Relaxed surfaces of GdInO3 (P63cm)

Miller indices refer to the conventional cell with roughly a = 6.3 Å, c = 12.3 Å. A slab's termination, or an adsorbate's site, needn't be the most stable one. Unless it was free, the lattice is the bulk crystal's, which may come from another functional.

A (11-20) slab (18 Gd, 18 In and 54 O atoms, net moment 42 μB), relaxed in r2SCAN:
90
Lattice="11.0121 0 0 0 12.3444 0 0 0 24.1986" pbc="T T F"
O 0 1.415 7.757
O 3.784 1.283 7.944
O 7.228 1.283 7.944
O 3.541 5.295 7.891
O 7.471 5.295 7.891
O 0 5.42 8.034
In 3.669 3.294 8.085
In 7.343 3.294 8.085
In 0 3.42 8.076
O 1.84 8.959 8.91
O 9.173 8.959 8.91
Gd 5.506 0.047 8.962
Gd 1.803 0.569 8.986
Gd 9.209 0.569 8.986
Gd 5.506 6.011 9.028
Gd 1.863 6.566 8.978
Gd 9.149 6.566 8.978
O 5.506 10.05 8.951
O 1.828 3.047 9.123
O 9.184 3.047 9.123
O 5.506 3.608 9.134
O 0 11.601 9.684
In 0 9.46 9.765
In 3.665 9.498 9.779
In 7.347 9.498 9.779
O 3.886 7.344 9.869
O 7.126 7.344 9.869
O 3.443 11.63 10.018
O 7.569 11.63 10.018
O 0 7.301 10.169
O 5.506 1.206 10.89
O 1.998 5.419 10.977
O 9.014 5.419 10.977
O 1.672 1.236 11.141
O 9.34 1.236 11.141
In 1.835 3.342 11.226
In 5.506 3.303 11.24
In 9.178 3.342 11.226
O 5.506 5.39 11.255
O 3.664 9.165 11.965
O 7.348 9.165 11.965
O 0 9.876 11.95
Gd 3.664 0.437 12.104
Gd 7.348 0.437 12.104
Gd 0 6.139 12.11
Gd 3.664 6.609 12.095
Gd 7.348 6.609 12.095
Gd 0 12.311 12.089
O 3.664 2.993 12.234
O 7.348 2.993 12.234
O 0 3.704 12.248
O 5.506 11.562 12.944
In 1.835 9.515 12.973
In 5.506 9.475 12.959
In 9.178 9.515 12.973
O 1.672 7.409 13.057
O 9.34 7.409 13.057
O 1.998 11.591 13.221
O 9.014 11.591 13.221
O 5.506 7.378 13.308
O 0 1.129 14.03
O 3.443 5.457 14.181
O 7.569 5.457 14.181
O 3.886 1.171 14.329
O 7.126 1.171 14.329
In 0 3.288 14.434
In 3.665 3.326 14.42
In 7.347 3.326 14.42
O 0 5.428 14.515
O 1.828 9.219 15.076
O 9.184 9.219 15.076
O 5.506 9.78 15.065
Gd 1.863 0.393 15.221
Gd 9.149 0.393 15.221
O 5.506 3.878 15.248
Gd 5.506 6.219 15.237
Gd 1.803 6.742 15.213
Gd 9.209 6.742 15.213
Gd 5.506 12.184 15.171
O 1.84 2.787 15.288
O 9.173 2.787 15.288
In 3.669 9.467 16.114
In 7.343 9.467 16.114
In 0 9.592 16.123
O 0 11.592 16.165
O 3.784 7.455 16.255
O 7.228 7.455 16.255
O 3.541 11.467 16.307
O 7.471 11.467 16.307
O 0 7.587 16.441

A (11-20) slab with H added as an adsorbate (18 Gd, 1 H, 18 In and 54 O atoms, net moment 42 μB), relaxed in r2SCAN with the first 51 atoms held:
91
Lattice="11.0121 0 0 0 12.3444 0 0 0 24.1986" pbc="T T F"
O 0 1.415 6.507
O 3.541 5.295 6.641
O 7.471 5.295 6.641
O 3.784 1.283 6.694
O 7.228 1.283 6.694
In 3.669 3.294 6.835
In 7.343 3.294 6.835
In 0 3.42 6.826
O 0 5.42 6.784
Gd 5.506 0.047 7.712
Gd 1.803 0.569 7.736
Gd 9.209 0.569 7.736
Gd 1.863 6.566 7.728
Gd 9.149 6.566 7.728
O 1.84 8.959 7.66
O 9.173 8.959 7.66
O 5.506 10.05 7.701
Gd 5.506 6.011 7.778
O 1.828 3.047 7.873
O 9.184 3.047 7.873
O 5.506 3.608 7.884
O 0 11.601 8.434
In 0 9.46 8.515
In 3.665 9.498 8.529
In 7.347 9.498 8.529
O 3.886 7.344 8.619
O 7.126 7.344 8.619
O 3.443 11.63 8.768
O 7.569 11.63 8.768
O 0 7.301 8.919
O 5.506 1.206 9.64
O 1.998 5.419 9.727
O 9.014 5.419 9.727
O 1.672 1.236 9.891
O 9.34 1.236 9.891
In 1.835 3.342 9.976
In 5.506 3.303 9.99
In 9.178 3.342 9.976
O 5.506 5.39 10.005
O 3.664 9.165 10.715
O 7.348 9.165 10.715
O 0 9.876 10.7
Gd 3.664 6.609 10.845
Gd 7.348 6.609 10.845
Gd 0 12.311 10.839
Gd 3.664 0.437 10.854
Gd 7.348 0.437 10.854
Gd 0 6.139 10.86
O 3.664 2.993 10.984
O 7.348 2.993 10.984
O 0 3.704 10.998
In 1.835 9.516 11.744
In 5.508 9.472 11.73
In 9.18 9.498 11.734
O 5.525 11.577 11.716
O 1.663 7.398 11.822
O 9.339 7.393 11.821
O 1.971 11.618 11.989
O 9.013 11.58 11.973
O 5.515 7.357 12.07
O 10.912 1.198 12.805
O 3.429 5.433 12.922
O 7.604 5.392 12.941
O 3.908 1.179 13.072
O 7.213 1.217 13.122
In 0.09 3.285 13.146
In 7.262 3.324 13.136
In 3.666 3.32 13.173
O 10.995 5.373 13.3
O 5.503 9.77 13.838
O 1.842 9.221 13.851
O 9.179 9.258 13.858
Gd 5.507 12.178 13.938
Gd 9.151 0.221 13.992
Gd 1.882 0.374 13.993
Gd 5.489 6.224 14.008
Gd 1.814 6.739 13.976
Gd 9.208 6.761 13.971
O 1.861 2.755 14.083
O 5.485 3.872 14.058
O 9.185 2.87 14.291
In 7.322 9.438 14.935
In 3.675 9.465 14.93
In 0.018 9.56 14.932
O 0.024 11.59 14.91
O 3.781 7.415 15
O 7.235 7.396 14.996
O 3.555 11.508 15.039
H 9.192 3.32 15.144
O 7.454 11.474 15.07
O 11.01 7.527 15.186

A (11-20) slab with H added as an adsorbate (18 Gd, 1 H, 18 In and 54 O atoms, net moment 42 μB), relaxed in r2SCAN with the first 51 atoms held:
91
Lattice="11.0121 0 0 0 12.3444 0 0 0 24.1986" pbc="T T F"
O 0 1.415 6.507
O 3.541 5.295 6.641
O 7.471 5.295 6.641
O 3.784 1.283 6.694
O 7.228 1.283 6.694
In 3.669 3.294 6.835
In 7.343 3.294 6.835
In 0 3.42 6.826
O 0 5.42 6.784
Gd 5.506 0.047 7.712
Gd 1.803 0.569 7.736
Gd 9.209 0.569 7.736
Gd 1.863 6.566 7.728
Gd 9.149 6.566 7.728
O 1.84 8.959 7.66
O 9.173 8.959 7.66
O 5.506 10.05 7.701
Gd 5.506 6.011 7.778
O 1.828 3.047 7.873
O 9.184 3.047 7.873
O 5.506 3.608 7.884
O 0 11.601 8.434
In 0 9.46 8.515
In 3.665 9.498 8.529
In 7.347 9.498 8.529
O 3.886 7.344 8.619
O 7.126 7.344 8.619
O 3.443 11.63 8.768
O 7.569 11.63 8.768
O 0 7.301 8.919
O 5.506 1.206 9.64
O 1.998 5.419 9.727
O 9.014 5.419 9.727
O 1.672 1.236 9.891
O 9.34 1.236 9.891
In 1.835 3.342 9.976
In 5.506 3.303 9.99
In 9.178 3.342 9.976
O 5.506 5.39 10.005
O 3.664 9.165 10.715
O 7.348 9.165 10.715
O 0 9.876 10.7
Gd 3.664 6.609 10.845
Gd 7.348 6.609 10.845
Gd 0 12.311 10.839
Gd 3.664 0.437 10.854
Gd 7.348 0.437 10.854
Gd 0 6.139 10.86
O 3.664 2.993 10.984
O 7.348 2.993 10.984
O 0 3.704 10.998
In 1.836 9.522 11.742
In 5.506 9.454 11.733
In 9.179 9.514 11.75
O 5.495 11.544 11.697
O 1.664 7.402 11.816
O 9.323 7.403 11.858
O 2.005 11.603 11.984
O 9.019 11.591 11.973
O 5.542 7.311 12.101
H 8.833 5.014 12.569
O 0.005 1.131 12.777
O 7.924 5.245 12.824
O 3.405 5.466 12.947
O 7.103 1.101 13.078
O 3.919 1.206 13.092
In 7.296 3.166 13.204
In 3.666 3.341 13.154
In 11.006 3.263 13.194
O 10.926 5.424 13.274
O 1.827 9.21 13.847
O 5.545 3.989 13.917
O 9.205 9.27 13.89
O 5.47 9.705 13.85
Gd 5.481 12.123 13.93
Gd 9.159 0.341 13.988
Gd 1.874 0.419 13.979
O 9.157 2.732 14.04
O 1.845 2.817 14.043
Gd 1.774 6.738 13.968
Gd 5.372 6.3 14.082
Gd 9.283 6.89 14.091
O 7.226 7.375 14.935
In 7.317 9.456 14.944
O 0.023 11.652 14.946
In 3.633 9.476 14.962
In 0.042 9.642 14.953
O 3.718 7.411 15.054
O 3.523 11.507 15.057
O 7.444 11.485 15.055
O 0.028 7.603 15.256

A (11-20) slab (18 Gd, 18 In and 54 O atoms, net moment 42 μB), relaxed in HSE06+D4 with the first 51 atoms held:
90
Lattice="11.0121 0 0 0 12.3444 0 0 0 24.1986" pbc="T T F"
O 0 1.415 6.507
O 3.541 5.295 6.641
O 7.471 5.295 6.641
O 3.784 1.283 6.694
O 7.228 1.283 6.694
In 3.669 3.294 6.835
In 7.343 3.294 6.835
In 0 3.42 6.826
O 0 5.42 6.784
Gd 5.506 0.047 7.712
Gd 1.803 0.569 7.736
Gd 9.209 0.569 7.736
Gd 1.863 6.566 7.728
Gd 9.149 6.566 7.728
O 1.84 8.959 7.66
O 9.173 8.959 7.66
O 5.506 10.05 7.701
Gd 5.506 6.011 7.778
O 1.828 3.047 7.873
O 9.184 3.047 7.873
O 5.506 3.608 7.884
O 0 11.601 8.434
In 0 9.46 8.515
In 3.665 9.498 8.529
In 7.347 9.498 8.529
O 3.886 7.344 8.619
O 7.126 7.344 8.619
O 3.443 11.63 8.768
O 7.569 11.63 8.768
O 0 7.301 8.919
O 5.506 1.206 9.64
O 1.998 5.419 9.727
O 9.014 5.419 9.727
O 1.672 1.236 9.891
O 9.34 1.236 9.891
In 1.835 3.342 9.976
In 5.506 3.303 9.99
In 9.178 3.342 9.976
O 5.506 5.39 10.005
O 3.664 9.165 10.715
O 7.348 9.165 10.715
O 0 9.876 10.7
Gd 3.664 6.609 10.845
Gd 7.348 6.609 10.845
Gd 0 12.311 10.839
Gd 3.664 0.437 10.854
Gd 7.348 0.437 10.854
Gd 0 6.139 10.86
O 3.664 2.993 10.984
O 7.348 2.993 10.984
O 0 3.704 10.998
In 1.835 9.515 11.696
In 5.506 9.475 11.683
In 9.177 9.515 11.696
O 5.506 11.556 11.673
O 1.672 7.413 11.786
O 9.34 7.413 11.786
O 5.506 7.382 12.038
O 1.998 11.585 11.951
O 9.014 11.585 11.951
O 0 1.131 12.764
O 3.442 5.452 12.913
O 7.57 5.452 12.913
O 3.886 1.172 13.063
O 7.126 1.172 13.063
In 0 3.288 13.167
In 3.665 3.324 13.152
In 7.347 3.324 13.152
O 0 5.426 13.247
O 1.828 9.218 13.785
O 9.184 9.218 13.785
O 5.506 9.781 13.775
Gd 1.863 0.392 13.937
Gd 9.149 0.392 13.937
Gd 1.803 6.745 13.929
Gd 9.209 6.745 13.929
Gd 5.506 12.178 13.886
O 1.84 2.785 14.001
O 9.173 2.785 14.001
O 5.506 3.878 13.961
Gd 5.506 6.217 13.952
In 3.668 9.466 14.804
In 7.344 9.466 14.804
In 0 9.589 14.814
O 0 11.579 14.87
O 3.784 7.465 14.957
O 7.228 7.465 14.957
O 3.542 11.455 15.012
O 7.47 11.455 15.012
O 0 7.596 15.146

A (11-20) slab with H added as an adsorbate (18 Gd, 1 H, 18 In and 54 O atoms, net moment 42 μB), relaxed in HSE06+D4 with the first 51 atoms held:
91
Lattice="11.0121 0 0 0 12.3444 0 0 0 24.1986" pbc="T T F"
O 0 1.415 6.507
O 3.541 5.295 6.641
O 7.471 5.295 6.641
O 3.784 1.283 6.694
O 7.228 1.283 6.694
In 3.669 3.294 6.835
In 7.343 3.294 6.835
In 0 3.42 6.826
O 0 5.42 6.784
Gd 5.506 0.047 7.712
Gd 1.803 0.569 7.736
Gd 9.209 0.569 7.736
Gd 1.863 6.566 7.728
Gd 9.149 6.566 7.728
O 1.84 8.959 7.66
O 9.173 8.959 7.66
O 5.506 10.05 7.701
Gd 5.506 6.011 7.778
O 1.828 3.047 7.873
O 9.184 3.047 7.873
O 5.506 3.608 7.884
O 0 11.601 8.434
In 0 9.46 8.515
In 3.665 9.498 8.529
In 7.347 9.498 8.529
O 3.886 7.344 8.619
O 7.126 7.344 8.619
O 3.443 11.63 8.768
O 7.569 11.63 8.768
O 0 7.301 8.919
O 5.506 1.206 9.64
O 1.998 5.419 9.727
O 9.014 5.419 9.727
O 1.672 1.236 9.891
O 9.34 1.236 9.891
In 1.835 3.342 9.976
In 5.506 3.303 9.99
In 9.178 3.342 9.976
O 5.506 5.39 10.005
O 3.664 9.165 10.715
O 7.348 9.165 10.715
O 0 9.876 10.7
Gd 3.664 6.609 10.845
Gd 7.348 6.609 10.845
Gd 0 12.311 10.839
Gd 3.664 0.437 10.854
Gd 7.348 0.437 10.854
Gd 0 6.139 10.86
O 3.664 2.993 10.984
O 7.348 2.993 10.984
O 0 3.704 10.998
In 1.835 9.515 11.719
In 5.508 9.471 11.705
In 9.18 9.496 11.708
O 5.525 11.572 11.695
O 1.664 7.402 11.8
O 9.338 7.396 11.801
O 5.514 7.362 12.049
O 1.971 11.612 11.968
O 9.013 11.574 11.952
O 10.913 1.204 12.787
O 3.427 5.427 12.902
O 7.604 5.384 12.92
O 3.909 1.181 13.054
O 7.212 1.221 13.104
In 0.094 3.285 13.13
In 7.257 3.324 13.119
In 3.666 3.318 13.156
O 10.997 5.369 13.277
O 1.842 9.22 13.811
O 9.179 9.253 13.817
O 5.503 9.771 13.798
Gd 1.815 6.742 13.942
Gd 9.208 6.76 13.938
Gd 5.506 12.173 13.905
Gd 9.151 0.218 13.958
Gd 1.883 0.371 13.961
O 1.863 2.752 14.046
O 5.483 3.874 14.021
Gd 5.488 6.225 13.975
O 9.185 2.88 14.256
O 7.236 7.404 14.946
In 7.323 9.437 14.875
In 3.675 9.464 14.871
In 0.017 9.556 14.871
O 0.022 11.577 14.859
O 3.781 7.425 14.951
O 3.555 11.497 14.991
O 7.455 11.463 15.02
H 9.191 3.311 15.116
O 11.009 7.535 15.136

A (11-20) slab with H2O added as an adsorbate (18 Gd, 2 H, 18 In and 55 O atoms, net moment 42 μB), relaxed in r2SCAN with the first 30 atoms held:
93
Lattice="11.0121 0 0 0 12.3444 0 0 0 24.1986" pbc="T T F"
O 11.009 1.415 6.51
O 3.539 5.295 6.644
O 7.467 5.296 6.644
O 3.781 1.284 6.698
O 7.224 1.284 6.697
In 3.666 3.295 6.838
In 7.34 3.295 6.839
In 11.009 3.42 6.829
O 11.009 5.42 6.786
Gd 5.503 0.047 7.715
Gd 1.8 0.57 7.739
Gd 9.206 0.57 7.739
Gd 1.86 6.565 7.731
Gd 9.145 6.566 7.732
O 1.836 8.959 7.664
O 9.169 8.96 7.665
O 5.503 10.049 7.704
Gd 5.503 6.012 7.781
O 1.825 3.048 7.876
O 9.18 3.048 7.876
O 5.503 3.608 7.887
O 11.009 11.601 8.436
In 3.662 9.498 8.532
In 7.343 9.498 8.533
In 11.009 9.461 8.518
O 3.883 7.344 8.623
O 7.123 7.344 8.623
O 3.439 11.63 8.77
O 7.565 11.63 8.77
O 11.009 7.3 8.921
O 5.506 1.191 9.653
O 1.991 5.425 9.742
O 9.01 5.404 9.724
O 1.66 1.242 9.885
O 9.335 1.224 9.91
In 1.846 3.347 9.974
In 5.502 3.29 9.992
In 9.167 3.33 9.978
O 5.497 5.377 9.997
O 3.636 9.127 10.724
O 7.33 9.22 10.713
O 10.993 9.851 10.704
Gd 7.333 6.606 10.828
Gd 3.629 0.429 10.871
Gd 7.338 0.418 10.873
Gd 10.988 6.132 10.86
Gd 3.67 6.624 10.852
Gd 0.023 12.312 10.854
O 3.664 2.935 10.998
O 7.341 2.968 10.992
O 0.004 3.661 10.978
In 1.799 9.424 11.746
In 5.48 9.482 11.707
In 9.16 9.523 11.726
O 5.462 11.573 11.736
O 9.302 7.416 11.768
O 1.997 11.519 11.846
O 1.664 7.334 11.967
O 5.534 7.391 12.042
O 9.052 11.609 12.01
O 3.605 5.413 12.793
O 0.177 1.12 12.907
O 7.532 5.428 12.912
O 7.092 1.144 13.1
O 10.815 5.379 13.136
O 3.696 1.145 13.203
In 10.993 3.243 13.154
In 3.689 3.28 13.17
In 7.338 3.292 13.175
O 9.147 9.153 13.824
O 5.479 9.736 13.813
Gd 5.508 6.179 13.949
Gd 9.171 6.718 13.916
O 1.816 9.675 13.855
Gd 9.149 0.36 14.021
O 9.166 2.729 14.014
O 5.511 3.818 14.05
Gd 1.792 6.212 13.982
Gd 5.473 12.164 13.965
O 1.833 3.72 14.121
Gd 1.841 12.226 14.059
O 3.663 7.326 14.923
In 3.657 9.331 14.864
In 7.312 9.437 14.862
In 10.984 9.441 14.875
O 7.192 7.427 15.024
O 7.436 11.442 15.046
O 10.849 11.442 14.993
H 1.777 2.628 15.134
O 0.096 7.442 15.073
O 3.661 11.331 15.213
O 1.671 1.725 15.639
H 2.133 1.779 16.479

A (11-20) slab with H2O added as an adsorbate (18 Gd, 2 H, 18 In and 55 O atoms, net moment 42 μB), relaxed in r2SCAN with the first 30 atoms held:
93
Lattice="11.0121 0 0 0 12.3444 0 0 0 24.1986" pbc="T T F"
O 11.009 1.415 6.51
O 3.539 5.295 6.644
O 7.467 5.296 6.644
O 3.781 1.284 6.698
O 7.224 1.284 6.697
In 3.666 3.295 6.838
In 7.34 3.295 6.839
In 11.009 3.42 6.829
O 11.009 5.42 6.786
Gd 5.503 0.047 7.715
Gd 1.8 0.57 7.739
Gd 9.206 0.57 7.739
Gd 1.86 6.565 7.731
Gd 9.145 6.566 7.732
O 1.836 8.959 7.664
O 9.169 8.96 7.665
O 5.503 10.049 7.704
Gd 5.503 6.012 7.781
O 1.825 3.048 7.876
O 9.18 3.048 7.876
O 5.503 3.608 7.887
O 11.009 11.601 8.436
In 3.662 9.498 8.532
In 7.343 9.498 8.533
In 11.009 9.461 8.518
O 3.883 7.344 8.623
O 7.123 7.344 8.623
O 3.439 11.63 8.77
O 7.565 11.63 8.77
O 11.009 7.3 8.921
O 5.504 1.205 9.643
O 1.996 5.42 9.732
O 9.009 5.418 9.73
O 1.665 1.238 9.894
O 9.337 1.235 9.893
In 1.832 3.346 9.976
In 5.501 3.304 9.992
In 9.171 3.344 9.974
O 5.503 5.388 10.009
O 3.664 9.177 10.716
O 7.35 9.172 10.721
O 11.008 9.877 10.703
Gd 3.665 6.609 10.848
Gd 11.005 12.309 10.837
Gd 3.661 0.437 10.854
Gd 7.348 0.427 10.851
Gd 10.999 6.146 10.875
Gd 7.353 6.613 10.862
O 3.659 2.989 10.986
O 7.346 2.98 10.983
O 11.005 3.697 10.994
In 1.833 9.519 11.72
In 5.507 9.478 11.711
In 9.182 9.491 11.745
O 5.507 11.57 11.697
O 1.675 7.416 11.805
O 9.335 7.395 11.829
O 1.986 11.599 11.973
O 9.013 11.578 11.98
O 5.5 7.382 12.067
O 10.984 1.143 12.785
O 7.551 5.438 12.914
O 3.441 5.453 12.933
O 3.883 1.171 13.079
O 7.15 1.18 13.088
In 0.019 3.288 13.165
In 3.658 3.325 13.173
In 7.322 3.324 13.158
O 0.026 5.417 13.244
O 1.828 9.232 13.823
O 5.497 9.803 13.811
O 9.187 9.233 13.853
Gd 5.501 12.194 13.922
Gd 1.861 0.387 13.973
Gd 9.147 0.36 13.976
O 1.838 2.774 14.05
O 5.494 3.861 14.012
Gd 5.508 6.214 13.995
Gd 1.801 6.746 13.957
O 9.177 2.829 14.114
Gd 9.197 6.686 14.06
In 3.668 9.47 14.862
In 7.335 9.479 14.858
In 0.005 9.587 14.879
O 0.001 11.593 14.924
O 3.781 7.46 15.003
O 7.193 7.48 14.998
H 9.105 3.927 15.142
O 3.538 11.474 15.061
O 7.464 11.479 15.067
O 0.017 7.585 15.213
O 8.978 4.83 15.634
H 9.339 4.771 16.52

A (11-20) slab with H2O added as an adsorbate (18 Gd, 2 H, 18 In and 55 O atoms, net moment 42 μB), relaxed in r2SCAN with the first 30 atoms held:
93
Lattice="11.0121 0 0 0 12.3444 0 0 0 24.1986" pbc="T T F"
O 11.009 1.415 6.51
O 3.539 5.295 6.644
O 7.467 5.296 6.644
O 3.781 1.284 6.698
O 7.224 1.284 6.697
In 3.666 3.295 6.838
In 7.34 3.295 6.839
In 11.009 3.42 6.829
O 11.009 5.42 6.786
Gd 5.503 0.047 7.715
Gd 1.8 0.57 7.739
Gd 9.206 0.57 7.739
Gd 1.86 6.565 7.731
Gd 9.145 6.566 7.732
O 1.836 8.959 7.664
O 9.169 8.96 7.665
O 5.503 10.049 7.704
Gd 5.503 6.012 7.781
O 1.825 3.048 7.876
O 9.18 3.048 7.876
O 5.503 3.608 7.887
O 11.009 11.601 8.436
In 3.662 9.498 8.532
In 7.343 9.498 8.533
In 11.009 9.461 8.518
O 3.883 7.344 8.623
O 7.123 7.344 8.623
O 3.439 11.63 8.77
O 7.565 11.63 8.77
O 11.009 7.3 8.921
O 5.502 1.209 9.642
O 1.998 5.42 9.732
O 9.007 5.421 9.732
O 1.67 1.238 9.896
O 9.336 1.238 9.895
In 1.831 3.342 9.978
In 5.501 3.304 9.987
In 9.175 3.342 9.977
O 5.503 5.394 10.01
O 3.666 9.166 10.723
O 7.34 9.166 10.722
O 11.01 9.869 10.702
Gd 3.667 6.617 10.844
Gd 7.339 6.617 10.844
Gd 11.01 12.312 10.842
Gd 3.67 0.426 10.867
Gd 7.335 0.424 10.864
Gd 11.009 6.139 10.86
O 3.663 3.008 10.986
O 7.343 3.008 10.982
O 11.008 3.708 11.002
In 1.833 9.512 11.724
In 5.504 9.501 11.736
In 9.174 9.511 11.723
O 5.501 11.576 11.706
O 1.676 7.399 11.812
O 9.331 7.401 11.813
O 1.988 11.588 11.978
O 9.017 11.585 11.974
O 5.504 7.393 12.076
O 11.007 1.136 12.782
O 3.473 5.448 12.944
O 7.536 5.447 12.944
O 3.869 1.187 13.069
O 7.144 1.18 13.06
In 3.643 3.327 13.161
In 7.363 3.323 13.154
In 11.005 3.29 13.188
O 11.006 5.431 13.266
O 1.82 9.197 13.823
O 9.183 9.208 13.826
O 5.508 9.801 13.846
Gd 1.862 0.399 13.979
Gd 9.147 0.392 13.97
Gd 5.504 6.236 13.998
Gd 1.799 6.737 13.966
Gd 9.205 6.741 13.967
Gd 5.5 12.254 14.022
O 1.828 2.805 14.051
O 9.171 2.801 14.063
O 5.507 3.818 14.095
In 3.662 9.466 14.857
In 7.346 9.475 14.866
In 11.01 9.589 14.871
O 11.009 11.588 14.913
O 3.784 7.453 15.008
O 7.223 7.458 15.01
H 5.503 2.658 15.144
O 3.498 11.455 15.055
O 7.5 11.47 15.081
O 11.007 7.581 15.193
O 5.455 1.764 15.64
H 5.953 1.839 16.456

A (11-20) slab with H2O added as an adsorbate (18 Gd, 2 H, 18 In and 55 O atoms, net moment 42 μB), relaxed in r2SCAN with the first 30 atoms held:
93
Lattice="11.0121 0 0 0 12.3444 0 0 0 24.1986" pbc="T T F"
O 11.009 1.415 6.51
O 3.539 5.295 6.644
O 7.467 5.296 6.644
O 3.781 1.284 6.698
O 7.224 1.284 6.697
In 3.666 3.295 6.838
In 7.34 3.295 6.839
In 11.009 3.42 6.829
O 11.009 5.42 6.786
Gd 5.503 0.047 7.715
Gd 1.8 0.57 7.739
Gd 9.206 0.57 7.739
Gd 1.86 6.565 7.731
Gd 9.145 6.566 7.732
O 1.836 8.959 7.664
O 9.169 8.96 7.665
O 5.503 10.049 7.704
Gd 5.503 6.012 7.781
O 1.825 3.048 7.876
O 9.18 3.048 7.876
O 5.503 3.608 7.887
O 11.009 11.601 8.436
In 3.662 9.498 8.532
In 7.343 9.498 8.533
In 11.009 9.461 8.518
O 3.883 7.344 8.623
O 7.123 7.344 8.623
O 3.439 11.63 8.77
O 7.565 11.63 8.77
O 11.009 7.3 8.921
O 5.507 1.195 9.646
O 2 5.411 9.723
O 8.999 5.426 9.733
O 1.669 1.234 9.888
O 9.331 1.237 9.885
In 1.834 3.34 9.979
In 5.507 3.3 9.993
In 9.166 3.348 9.975
O 5.51 5.388 10.013
O 3.675 9.186 10.714
O 10.997 9.874 10.699
Gd 3.661 0.421 10.845
Gd 7.351 0.426 10.849
Gd 3.664 6.61 10.84
O 7.334 9.182 10.761
Gd 10.998 12.297 10.806
Gd 11.005 6.142 10.858
Gd 7.347 6.627 10.863
O 3.666 2.955 10.98
O 7.346 2.978 10.988
O 11.003 3.706 10.981
In 1.831 9.513 11.697
O 5.514 11.555 11.734
O 1.672 7.399 11.775
O 9.34 7.423 11.824
In 5.479 9.472 11.79
In 9.185 9.518 11.79
O 1.977 11.607 11.948
O 9.013 11.596 11.972
O 5.496 7.385 12.086
O 10.987 1.155 12.732
O 3.449 5.422 12.88
O 7.58 5.449 12.934
O 3.86 1.136 13.102
O 7.123 1.165 13.08
In 3.662 3.309 13.155
In 7.356 3.329 13.171
In 10.976 3.313 13.164
O 11 5.43 13.238
O 1.902 9.24 13.758
Gd 1.765 0.452 13.883
Gd 1.81 6.72 13.93
O 9.249 9.26 13.912
O 5.358 9.827 13.941
Gd 5.536 12.226 13.914
Gd 9.162 0.361 13.975
O 1.813 2.799 13.999
O 9.168 2.763 14.049
O 5.501 3.835 14.003
Gd 5.495 6.187 13.995
Gd 9.233 6.786 13.986
In 7.335 9.481 14.843
O 0.033 11.624 14.874
O 3.782 7.319 15.013
O 7.211 7.475 14.979
In 3.558 9.356 15.045
In 0.202 9.597 15.04
O 7.451 11.48 15.053
O 0.039 7.545 15.154
O 3.555 11.553 15.303
H 3.233 11.617 16.21
O 1.96 9.588 16.518
H 1.871 8.803 17.068

A (11-20) slab with NH3 added as an adsorbate (18 Gd, 3 H, 18 In, 1 N and 54 O atoms, net moment 42 μB), relaxed in r2SCAN with the first 30 atoms held:
94
Lattice="11.0121 0 0 0 12.3444 0 0 0 24.1986" pbc="T T F"
O 11.009 1.415 6.51
O 3.539 5.295 6.644
O 7.467 5.296 6.644
O 3.781 1.284 6.698
O 7.224 1.284 6.697
In 3.666 3.295 6.838
In 7.34 3.295 6.839
In 11.009 3.42 6.829
O 11.009 5.42 6.786
Gd 5.503 0.047 7.715
Gd 1.8 0.57 7.739
Gd 9.206 0.57 7.739
Gd 1.86 6.565 7.731
Gd 9.145 6.566 7.732
O 1.836 8.959 7.664
O 9.169 8.96 7.665
O 5.503 10.049 7.704
Gd 5.503 6.012 7.781
O 1.825 3.048 7.876
O 9.18 3.048 7.876
O 5.503 3.608 7.887
O 11.009 11.601 8.436
In 3.662 9.498 8.532
In 7.343 9.498 8.533
In 11.009 9.461 8.518
O 3.883 7.344 8.623
O 7.123 7.344 8.623
O 3.439 11.63 8.77
O 7.565 11.63 8.77
O 11.009 7.3 8.921
O 5.506 1.203 9.643
O 1.992 5.423 9.73
O 9.013 5.419 9.731
O 1.665 1.237 9.893
O 9.335 1.237 9.895
In 1.829 3.345 9.978
In 5.505 3.303 9.992
In 9.174 3.343 9.981
O 5.505 5.391 10.007
O 3.661 9.168 10.721
O 7.339 9.168 10.723
O 0.005 9.876 10.709
Gd 3.66 0.437 10.849
Gd 3.66 6.612 10.843
Gd 7.345 6.609 10.847
Gd 11.009 12.311 10.842
Gd 7.344 0.434 10.859
Gd 11.011 6.142 10.864
O 3.66 2.993 10.972
O 7.346 2.994 10.989
O 11.009 3.707 11.004
In 5.494 9.472 11.733
In 9.176 9.514 11.715
O 5.501 11.556 11.702
O 1.667 7.419 11.818
O 9.338 7.409 11.81
In 1.844 9.521 11.75
O 1.993 11.596 11.973
O 9.009 11.588 11.977
O 5.506 7.376 12.06
O 10.998 1.132 12.782
O 3.437 5.447 12.903
O 7.576 5.455 12.935
O 3.887 1.185 13.057
O 7.127 1.172 13.086
In 3.661 3.327 13.159
In 7.345 3.326 13.177
In 11.008 3.287 13.191
O 11.006 5.428 13.274
O 9.183 9.219 13.823
O 5.483 9.77 13.849
O 1.854 9.225 13.864
Gd 5.486 12.184 13.919
Gd 1.875 0.397 13.97
Gd 9.144 0.394 13.972
O 1.839 2.793 14.047
O 5.5 3.876 14.006
Gd 5.491 6.218 13.982
Gd 1.817 6.742 13.964
Gd 9.209 6.738 13.962
O 9.169 2.789 14.058
In 7.342 9.466 14.852
In 0.001 9.593 14.862
O 11.009 11.595 14.936
O 3.782 7.401 14.988
O 7.226 7.454 15.031
In 3.673 9.468 14.969
O 3.538 11.52 15.034
O 7.458 11.466 15.084
O 0.003 7.591 15.212
N 3.861 9.375 17.326
H 4.246 8.467 17.561
H 4.453 10.107 17.701
H 2.959 9.457 17.781
